Relaxed surfaces of PtSi (Pnma)

Miller indices refer to the conventional cell with roughly a = 5.6 Å, b = 3.6 Å, c = 5.9 Å. A slab's termination, or an adsorbate's site, needn't be the most stable one. Unless it was free, the lattice is the bulk crystal's, which may come from another functional.

A (101) slab (8 Pt and 8 Si atoms), relaxed in RPBE with the first 8 atoms held:
16
Lattice="3.6501 0 0 0 8.2807 0 0 0 20.9413" pbc="T T F"
Si 2.738 1.778 5.932
Pt 0.913 3.336 6.007
Pt 2.738 7.595 6.063
Si 2.738 5.193 6.608
Si 0.913 7.388 7.548
Si 0.913 2.522 8.233
Pt 2.738 0.877 8.448
Pt 0.913 4.962 8.389
Pt 2.738 3.283 10.037
Pt 0.913 7.34 9.957
Si 2.738 5.745 10.178
Si 2.738 0.942 10.917
Si 0.913 3.063 11.846
Pt 0.913 0.643 12.36
Pt 2.738 4.913 12.404
Si 0.913 6.468 12.489

A (101) slab with CO added as an adsorbate (1 C, 1 O, 16 Pt and 16 Si atoms), relaxed in RPBE with the first 16 atoms held:
34
Lattice="7.3002 0 0 0 8.2807 0 0 0 20.9413" pbc="T T F"
Si 2.738 1.778 5.932
Si 6.388 1.778 5.932
Pt 0.913 3.336 6.007
Pt 4.563 3.336 6.007
Pt 2.738 7.595 6.063
Pt 6.388 7.595 6.063
Si 2.738 5.193 6.608
Si 6.388 5.193 6.608
Si 0.913 7.388 7.548
Si 4.563 7.388 7.548
Si 0.913 2.522 8.233
Si 4.563 2.522 8.233
Pt 2.738 0.877 8.448
Pt 6.388 0.877 8.448
Pt 0.913 4.962 8.389
Pt 4.563 4.962 8.389
Pt 4.561 7.329 9.944
Pt 2.726 3.274 10.017
Pt 6.398 3.274 10.017
Pt 0.912 7.371 10.032
Si 2.743 5.729 10.168
Si 6.381 5.73 10.168
Si 2.716 0.929 10.911
Si 6.409 0.929 10.912
Si 0.913 3.004 11.793
Si 4.563 3.026 11.836
Pt 4.562 0.608 12.32
Pt 2.76 4.859 12.39
Pt 6.369 4.859 12.39
Si 0.915 6.368 12.43
Pt 0.913 0.524 12.515
Si 4.564 6.426 12.46
C 0.901 0.729 14.418
O 0.895 0.893 15.563

A (101) slab with CO added as an adsorbate (1 C, 1 O, 16 Pt and 16 Si atoms), relaxed in RPBE with the first 16 atoms held:
34
Lattice="7.3002 0 0 0 8.2807 0 0 0 20.9413" pbc="T T F"
Si 2.738 1.778 5.932
Si 6.388 1.778 5.932
Pt 0.913 3.336 6.007
Pt 4.563 3.336 6.007
Pt 2.738 7.595 6.063
Pt 6.388 7.595 6.063
Si 2.738 5.193 6.608
Si 6.388 5.193 6.608
Si 0.913 7.388 7.548
Si 4.563 7.388 7.548
Si 0.913 2.522 8.233
Si 4.563 2.522 8.233
Pt 2.738 0.877 8.448
Pt 6.388 0.877 8.448
Pt 0.913 4.962 8.389
Pt 4.563 4.962 8.389
Pt 2.738 3.291 10.017
Pt 0.879 7.353 9.987
Pt 4.596 7.353 9.987
Pt 6.388 3.216 10.089
Si 6.388 5.704 10.184
Si 2.738 5.763 10.173
Si 2.738 0.936 10.793
Si 6.388 0.856 11.035
Si 0.928 3.014 11.83
Si 4.547 3.014 11.83
Pt 2.738 4.873 12.377
Pt 6.388 4.893 12.41
Pt 1.117 0.591 12.459
Pt 4.358 0.591 12.459
Si 0.917 6.426 12.541
Si 4.558 6.426 12.541
C 2.738 0.737 13.898
O 2.738 0.892 15.065

A (101) slab (16 Pt and 16 Si atoms), relaxed in RPBE with the first 16 atoms held:
32
Lattice="7.3002 0 0 0 8.2807 0 0 0 20.9413" pbc="T T F"
Si 2.738 1.778 5.932
Si 6.388 1.778 5.932
Pt 0.913 3.336 6.007
Pt 4.563 3.336 6.007
Pt 2.738 7.595 6.063
Pt 6.388 7.595 6.063
Si 2.738 5.193 6.608
Si 6.388 5.193 6.608
Si 0.913 7.388 7.548
Si 4.563 7.388 7.548
Si 0.913 2.522 8.233
Si 4.563 2.522 8.233
Pt 2.738 0.877 8.448
Pt 6.388 0.877 8.448
Pt 0.913 4.962 8.389
Pt 4.563 4.962 8.389
Pt 2.741 3.283 10.036
Pt 6.383 3.283 10.036
Pt 0.912 7.338 9.956
Pt 4.562 7.333 9.959
Si 2.735 5.741 10.181
Si 6.389 5.741 10.181
Si 2.735 0.94 10.918
Si 6.392 0.94 10.918
Si 0.913 3.056 11.838
Si 4.563 3.053 11.835
Pt 0.913 0.645 12.368
Pt 4.564 0.631 12.357
Pt 2.731 4.911 12.409
Pt 6.399 4.911 12.409
Si 0.915 6.476 12.501
Si 4.565 6.455 12.497
